Relaxed structures: Fm-3m NaBr(100) on P21/c As2Se3(010)

3 cells of NaBr(100) on 1 of As2Se3(010), with [011] along [100]; the film is strained by +3.4% and −3.0% in the plane and +0.1% along its normal. The learned potential PET-MAD placed the film on the substrate, for up to three pairs of terminations. DFT then relaxed up to 6 Å on each side of the interface, with the rest of the substrate held and the rest of the film rigid, and the same atoms of each slab alone.

The interface (20 As, 21 Br, 21 Na and 30 Se atoms), relaxed in r2SCAN+rVV10:
92
Lattice="4.3063 0 0 -0.1093 12.1222 0 0 0 57.6" pbc="T T F"
Se 2.314 10.37 6.979
Se 2.379 4.961 7.135
As 3.853 12.05 7.829
As 3.94 3.297 7.971
Se 0.331 7.639 8.028
Se 2.532 1.573 8.968
As 1.745 9.346 9.062
As 1.745 6.024 9.181
Se 0.171 11.004 9.886
Se 0.216 4.325 10.063
Se 4.123 7.921 11.963
Se 4.177 1.185 12.248
As 2.615 6.195 12.811
As 2.608 2.859 13.029
Se 1.805 10.65 13.075
Se 4.013 4.589 14.036
As 0.4 8.92 14.082
As 0.517 0.134 14.301
Se 1.97 7.246 14.863
Se 2.025 1.86 15.148
Se 2.172 10.262 16.954
Se 2.227 4.877 17.239
As 3.68 11.988 17.802
As 3.797 3.203 18.02
Se 0.184 7.533 18.066
Se 2.391 1.472 19.027
As 1.589 9.264 19.073
As 1.582 5.927 19.291
Se 0.02 10.938 19.854
Se 0.074 4.201 20.139
Se 4.123 7.921 21.945
Se 4.177 1.185 22.23
As 2.615 6.195 22.793
As 2.608 2.859 23.011
Se 1.805 10.65 23.057
Se 4.013 4.589 24.018
As 0.4 8.92 24.064
As 0.517 0.134 24.282
Se 1.97 7.246 24.845
Se 2.025 1.86 25.13
Se 2.375 10.254 27.053
Se 2.429 4.958 27.221
As 3.878 12.022 27.812
As 3.987 3.238 27.902
Se 0.399 7.584 28.248
Se 2.604 1.531 28.981
As 1.81 9.332 29.204
As 1.831 5.897 29.342
Se 0.261 11.075 29.904
Se 0.306 4.142 30.035
Br 1.56 9.523 32.804
Br 1.6 1.474 32.898
Na 3.729 3.456 32.947
Br 1.6 5.549 32.911
Na 3.731 7.533 32.949
Na 3.652 11.616 32.902
Na 1.62 1.47 35.818
Na 1.588 5.513 35.848
Br 3.724 7.543 35.848
Na 1.55 9.558 35.812
Br 3.683 11.561 35.83
Br 3.756 3.5 35.856
Br 1.622 1.475 38.783
Na 3.757 3.495 38.783
Br 1.586 5.516 38.783
Na 3.721 7.536 38.783
Br 1.55 9.556 38.783
Na 3.684 11.577 38.783
Na 1.622 1.475 41.731
Br 3.757 3.495 41.731
Na 1.586 5.516 41.731
Br 3.721 7.536 41.731
Na 1.55 9.556 41.731
Br 3.684 11.577 41.731
Br 1.622 1.475 44.679
Na 3.757 3.495 44.679
Br 1.586 5.516 44.679
Na 3.721 7.536 44.679
Br 1.55 9.556 44.679
Na 3.684 11.577 44.679
Na 1.632 1.477 47.648
Br 3.758 3.492 47.609
Na 1.596 5.518 47.648
Br 3.722 7.533 47.609
Na 1.559 9.559 47.648
Br 3.686 11.574 47.609
Na 3.76 3.493 50.505
Na 3.724 7.533 50.505
Na 3.688 11.574 50.505
Br 1.625 1.47 50.635
Br 1.588 5.511 50.635
Br 1.552 9.551 50.635

The strained slab of Fm-3m NaBr(100) alone (21 Br and 21 Na atoms), relaxed in r2SCAN+rVV10:
42
Lattice="4.3063 0 0 -0.1093 12.1222 0 0 0 32" pbc="T T F"
Br 1.627 1.472 7.096
Br 1.6 5.515 7.1
Br 1.561 9.555 7.099
Na 3.776 3.494 7.235
Na 3.732 7.537 7.231
Na 3.701 11.576 7.237
Na 1.628 1.477 10.081
Br 3.764 3.493 10.123
Na 1.595 5.521 10.079
Br 3.729 7.539 10.125
Na 1.561 9.557 10.083
Br 3.688 11.576 10.124
Br 1.626 1.478 13.052
Na 3.761 3.498 13.052
Br 1.59 5.519 13.052
Na 3.724 7.539 13.052
Br 1.553 9.56 13.052
Na 3.688 11.58 13.052
Na 1.626 1.478 16
Br 3.761 3.498 16
Na 1.59 5.519 16
Br 3.724 7.539 16
Na 1.553 9.56 16
Br 3.688 11.58 16
Br 1.626 1.478 18.948
Na 3.761 3.498 18.948
Br 1.59 5.519 18.948
Na 3.724 7.539 18.948
Br 1.553 9.56 18.948
Na 3.688 11.58 18.948
Na 1.636 1.48 21.917
Br 3.762 3.496 21.878
Na 1.599 5.521 21.917
Br 3.726 7.536 21.878
Na 1.563 9.562 21.917
Br 3.689 11.577 21.878
Na 3.764 3.496 24.774
Na 3.728 7.537 24.774
Na 3.691 11.577 24.774
Br 1.628 1.473 24.904
Br 1.592 5.514 24.904
Br 1.555 9.555 24.904
